Relaxed structures from a DFT study of MoBr3 adsorbed on Si-terminated Mo3Si(110)

They can include metastable forms and reference structures, such as a clean host or a free molecule. Learned potentials proposed many of the starting structures, and made any amorphous part.

A slab (Br3Mo49Si24), relaxed in rev-vdW-DF2 with the first 32 atoms held:
76
Lattice="11.9807 0 0 -3.9936 11.2955 0 0 0 22.5" pbc="T T F"
Si 5.99 0 6
Si 9.984 1.412 6
Si 1.997 2.824 6
Si 5.99 4.236 6
Si -1.997 5.648 6
Si 1.997 7.06 6
Si 5.99 8.472 6
Si -1.997 9.884 6
Mo 0.499 0.706 6.865
Mo 3.494 0.706 6.865
Mo -0.499 3.53 6.865
Mo 8.486 3.53 6.865
Mo 4.493 6.354 6.865
Mo 7.488 6.354 6.865
Mo 0.499 9.178 6.865
Mo 3.494 9.178 6.865
Mo 7.987 0.706 7.729
Mo 5.99 2.118 7.729
Mo 3.994 3.53 7.729
Mo 1.997 4.942 7.729
Mo 0 6.354 7.729
Mo -1.997 7.766 7.729
Mo 7.987 9.178 7.729
Mo 5.99 10.589 7.729
Mo 1.498 2.118 8.594
Mo 10.483 2.118 8.594
Mo 6.489 4.942 8.594
Mo 9.485 4.942 8.594
Mo 2.496 7.766 8.594
Mo 5.491 7.766 8.594
Mo -1.498 10.589 8.594
Mo 1.498 10.589 8.594
Si 0.002 0.003 9.443
Si 3.985 1.399 9.444
Si 7.995 2.835 9.437
Si -0.006 4.222 9.435
Si 3.998 5.64 9.428
Si 7.976 7.056 9.435
Si 3.986 9.885 9.444
Si 0.011 8.476 9.451
Mo 9.424 0.624 10.311
Mo 6.577 0.763 10.319
Mo 5.41 3.456 10.315
Mo 2.567 3.623 10.329
Mo 1.462 6.268 10.31
Mo -1.447 6.447 10.317
Mo -2.556 9.094 10.314
Mo 6.489 9.267 10.368
Mo 5.997 6.319 11.119
Mo 4.013 7.752 11.082
Mo 1.998 0.713 11.161
Mo 0.007 2.112 11.159
Mo 9.982 3.529 11.156
Mo 7.998 4.937 11.153
Mo 2.01 9.173 11.179
Mo -0.003 10.574 11.159
Mo 0.416 4.834 12.047
Mo 4.444 2.066 12.101
Mo 7.544 2.174 12.094
Mo 8.418 7.705 12.101
Mo -0.479 7.877 12.14
Mo 7.521 10.669 12.085
Mo 3.608 5.111 12.236
Mo 4.387 10.442 12.273
Si 5.982 0.093 12.676
Si 9.938 1.346 12.686
Si 2.063 2.935 12.698
Si 5.976 4.16 12.678
Si -1.951 5.731 12.693
Si 1.815 6.933 12.686
Si -2.072 9.836 12.689
Si 6.033 8.438 12.788
Mo 3.624 8.233 13.648
Br 4.185 5.952 14.809
Br 1.082 8.258 14.864
Br 4.24 10.35 14.983

A slab (Br3Mo49Si24), relaxed in rev-vdW-DF2 with the first 32 atoms held:
76
Lattice="11.9807 0 0 -3.9936 11.2955 0 0 0 22.5" pbc="T T F"
Si 5.99 0 6
Si 9.984 1.412 6
Si 1.997 2.824 6
Si 5.99 4.236 6
Si -1.997 5.648 6
Si 1.997 7.06 6
Si 5.99 8.472 6
Si -1.997 9.884 6
Mo 0.499 0.706 6.865
Mo 3.494 0.706 6.865
Mo -0.499 3.53 6.865
Mo 8.486 3.53 6.865
Mo 4.493 6.354 6.865
Mo 7.488 6.354 6.865
Mo 0.499 9.178 6.865
Mo 3.494 9.178 6.865
Mo 7.987 0.706 7.729
Mo 5.99 2.118 7.729
Mo 3.994 3.53 7.729
Mo 1.997 4.942 7.729
Mo 0 6.354 7.729
Mo -1.997 7.766 7.729
Mo 7.987 9.178 7.729
Mo 5.99 10.589 7.729
Mo 1.498 2.118 8.594
Mo 10.483 2.118 8.594
Mo 6.489 4.942 8.594
Mo 9.485 4.942 8.594
Mo 2.496 7.766 8.594
Mo 5.491 7.766 8.594
Mo -1.498 10.589 8.594
Mo 1.498 10.589 8.594
Si 0.002 0.003 9.443
Si 3.983 1.401 9.435
Si -0.01 4.223 9.444
Si 3.985 5.65 9.428
Si 7.991 7.053 9.444
Si 0.008 8.483 9.437
Si 3.994 9.872 9.435
Si 7.988 2.836 9.451
Mo 9.425 0.622 10.315
Mo 6.561 0.784 10.318
Mo 5.423 3.468 10.31
Mo 2.56 3.629 10.329
Mo 1.455 6.253 10.315
Mo -1.473 6.455 10.319
Mo -2.553 9.093 10.31
Mo 6.573 9.208 10.369
Mo 5.972 6.368 11.082
Mo 3.959 7.761 11.119
Mo 1.989 0.711 11.159
Mo 0.007 2.122 11.161
Mo 9.97 3.523 11.159
Mo 7.979 4.954 11.18
Mo 1.989 9.187 11.154
Mo 0 10.588 11.156
Mo 4.419 2.004 12.047
Mo 7.587 2.175 12.141
Mo 0.467 4.879 12.101
Mo -0.465 7.838 12.094
Mo 4.458 10.506 12.101
Mo 7.552 10.648 12.084
Mo 3.615 5.105 12.235
Mo 8.383 7.619 12.273
Si 6.053 0.072 12.694
Si 9.964 1.326 12.69
Si 2.08 2.924 12.698
Si 5.933 4.024 12.685
Si -1.906 5.673 12.676
Si 1.931 7.022 12.678
Si -2.044 9.819 12.685
Si 5.944 8.502 12.789
Mo 6.553 6.163 13.65
Br 4.217 5.93 14.808
Br 7.423 3.766 14.861
Br 8.347 7.443 14.985

A slab (Br3Mo49Si24), relaxed in rev-vdW-DF2 with the first 32 atoms held:
76
Lattice="11.9807 0 0 -3.9936 11.2955 0 0 0 22.5" pbc="T T F"
Si 5.99 0 6
Si 9.984 1.412 6
Si 1.997 2.824 6
Si 5.99 4.236 6
Si -1.997 5.648 6
Si 1.997 7.06 6
Si 5.99 8.472 6
Si -1.997 9.884 6
Mo 0.499 0.706 6.865
Mo 3.494 0.706 6.865
Mo -0.499 3.53 6.865
Mo 8.486 3.53 6.865
Mo 4.493 6.354 6.865
Mo 7.488 6.354 6.865
Mo 0.499 9.178 6.865
Mo 3.494 9.178 6.865
Mo 7.987 0.706 7.729
Mo 5.99 2.118 7.729
Mo 3.994 3.53 7.729
Mo 1.997 4.942 7.729
Mo 0 6.354 7.729
Mo -1.997 7.766 7.729
Mo 7.987 9.178 7.729
Mo 5.99 10.589 7.729
Mo 1.498 2.118 8.594
Mo 10.483 2.118 8.594
Mo 6.489 4.942 8.594
Mo 9.485 4.942 8.594
Mo 2.496 7.766 8.594
Mo 5.491 7.766 8.594
Mo -1.498 10.589 8.594
Mo 1.498 10.589 8.594
Si 0.007 0.011 9.437
Si 3.988 1.398 9.436
Si 7.992 2.816 9.428
Si -0.011 4.232 9.435
Si 7.979 7.061 9.444
Si 0.002 8.475 9.442
Si 3.985 9.87 9.444
Si 4.005 5.652 9.45
Mo 9.404 0.632 10.315
Mo 6.561 0.799 10.329
Mo 5.457 3.444 10.312
Mo 2.546 3.622 10.317
Mo 1.437 6.27 10.314
Mo -2.557 9.095 10.31
Mo 6.578 9.234 10.32
Mo -1.497 6.443 10.368
Mo 9.99 3.495 11.118
Mo 8.008 4.928 11.081
Mo 1.996 0.705 11.156
Mo 0.011 2.113 11.153
Mo 6.004 6.347 11.18
Mo 3.991 7.748 11.159
Mo 1.998 9.184 11.162
Mo 0.008 10.583 11.159
Mo 4.41 2.011 12.049
Mo 0.432 4.882 12.1
Mo 3.512 5.047 12.138
Mo -0.466 7.845 12.084
Mo 4.444 10.538 12.1
Mo 7.545 10.645 12.095
Mo 7.602 2.29 12.236
Mo 8.381 7.617 12.276
Si 6.057 0.112 12.698
Si 9.97 1.336 12.677
Si 2.041 2.905 12.693
Si 5.806 4.111 12.689
Si 1.923 7.011 12.688
Si 5.982 8.563 12.677
Si -2.042 9.817 12.685
Si -1.951 5.615 12.787
Mo 7.621 5.407 13.649
Br 8.183 3.122 14.804
Br 5.104 5.427 14.881
Br 8.236 7.523 14.984

A slab (Br3Mo49Si24), relaxed in rev-vdW-DF2 with the first 32 atoms held:
76
Lattice="11.9807 0 0 -3.9936 11.2955 0 0 0 22.5" pbc="T T F"
Si 5.99 0 6
Si 9.984 1.412 6
Si 1.997 2.824 6
Si 5.99 4.236 6
Si -1.997 5.648 6
Si 1.997 7.06 6
Si 5.99 8.472 6
Si -1.997 9.884 6
Mo 0.499 0.706 6.865
Mo 3.494 0.706 6.865
Mo -0.499 3.53 6.865
Mo 8.486 3.53 6.865
Mo 4.493 6.354 6.865
Mo 7.488 6.354 6.865
Mo 0.499 9.178 6.865
Mo 3.494 9.178 6.865
Mo 7.987 0.706 7.729
Mo 5.99 2.118 7.729
Mo 3.994 3.53 7.729
Mo 1.997 4.942 7.729
Mo 0 6.354 7.729
Mo -1.997 7.766 7.729
Mo 7.987 9.178 7.729
Mo 5.99 10.589 7.729
Mo 1.498 2.118 8.594
Mo 10.483 2.118 8.594
Mo 6.489 4.942 8.594
Mo 9.485 4.942 8.594
Mo 2.496 7.766 8.594
Mo 5.491 7.766 8.594
Mo -1.498 10.589 8.594
Mo 1.498 10.589 8.594
Si 3.992 1.41 9.413
Si 8 2.825 9.429
Si -0.021 4.226 9.442
Si 3.991 5.661 9.429
Si 7.982 7.053 9.432
Si 3.992 9.86 9.443
Si 0.004 0 9.456
Si -0.002 8.475 9.456
Mo 9.455 0.592 10.316
Mo 6.56 0.788 10.314
Mo 5.425 3.437 10.315
Mo 2.55 3.624 10.313
Mo 1.4 6.288 10.317
Mo -1.471 6.458 10.334
Mo -2.537 9.121 10.322
Mo 6.58 9.238 10.334
Mo 2.015 0.757 11.13
Mo 7.964 4.903 11.149
Mo 5.962 6.319 11.149
Mo 0.041 10.624 11.13
Mo -0.008 2.108 11.171
Mo 9.97 3.51 11.158
Mo 3.979 7.746 11.158
Mo 1.99 9.166 11.171
Mo 4.451 2.059 12.104
Mo 7.534 2.163 12.117
Mo 0.412 4.867 12.091
Mo 3.522 5 12.118
Mo 8.386 7.624 12.143
Mo 4.452 10.482 12.091
Mo -0.48 7.907 12.265
Mo 7.615 10.655 12.266
Si 6.05 0.06 12.688
Si 9.931 1.315 12.681
Si 2.033 2.9 12.688
Si 5.94 4.165 12.695
Si -1.984 5.673 12.689
Si 1.924 6.978 12.681
Si 6.009 8.491 12.689
Si -1.898 10.024 12.658
Mo -2.971 8.505 14.29
Br -0.557 7.984 14.962
Br 7.711 10.604 14.964
Br 8.074 7.168 16.148

A slab (Br3Mo49Si24), relaxed in rev-vdW-DF2 with the first 32 atoms held:
76
Lattice="11.9807 0 0 -3.9936 11.2955 0 0 0 22.5" pbc="T T F"
Si 5.99 0 6
Si 9.984 1.412 6
Si 1.997 2.824 6
Si 5.99 4.236 6
Si -1.997 5.648 6
Si 1.997 7.06 6
Si 5.99 8.472 6
Si -1.997 9.884 6
Mo 0.499 0.706 6.865
Mo 3.494 0.706 6.865
Mo -0.499 3.53 6.865
Mo 8.486 3.53 6.865
Mo 4.493 6.354 6.865
Mo 7.488 6.354 6.865
Mo 0.499 9.178 6.865
Mo 3.494 9.178 6.865
Mo 7.987 0.706 7.729
Mo 5.99 2.118 7.729
Mo 3.994 3.53 7.729
Mo 1.997 4.942 7.729
Mo 0 6.354 7.729
Mo -1.997 7.766 7.729
Mo 7.987 9.178 7.729
Mo 5.99 10.589 7.729
Mo 1.498 2.118 8.594
Mo 10.483 2.118 8.594
Mo 6.489 4.942 8.594
Mo 9.485 4.942 8.594
Mo 2.496 7.766 8.594
Mo 5.491 7.766 8.594
Mo -1.498 10.589 8.594
Mo 1.498 10.589 8.594
Si 0.012 0.021 9.439
Si 3.992 1.413 9.448
Si 7.991 2.846 9.441
Si -0.005 4.213 9.437
Si 3.994 5.649 9.445
Si 7.977 7.043 9.434
Si 0.005 8.479 9.434
Si 3.987 9.877 9.434
Mo 9.433 0.622 10.316
Mo 6.536 0.796 10.293
Mo 5.418 3.478 10.348
Mo 1.447 6.263 10.29
Mo -1.45 6.442 10.314
Mo -2.561 9.093 10.317
Mo 6.553 9.266 10.316
Mo 2.565 3.583 10.351
Mo 5.998 6.36 11.149
Mo 4.005 7.785 11.138
Mo -0.012 10.569 11.137
Mo 1.997 0.711 11.16
Mo 0.009 2.118 11.185
Mo 9.986 3.528 11.16
Mo 7.986 4.946 11.18
Mo 1.997 9.177 11.153
Mo 0.426 4.881 12.04
Mo 7.557 2.164 12.056
Mo 8.444 7.711 12.109
Mo -0.471 7.826 12.116
Mo 4.459 10.526 12.11
Mo 7.531 10.645 12.11
Mo 4.383 2.003 12.213
Mo 3.598 5.052 12.204
Si 1.905 7.026 12.647
Si 6.073 0.031 12.652
Si 9.943 1.34 12.692
Si 5.989 4.143 12.747
Si -1.952 5.716 12.689
Si 6.031 8.525 12.692
Si -2.037 9.832 12.693
Si 2.038 2.954 12.787
Mo 4.149 3.576 14.346
Br 4.189 1.055 14.787
Br 3.512 6.024 14.79
Br 5.645 3.825 16.322
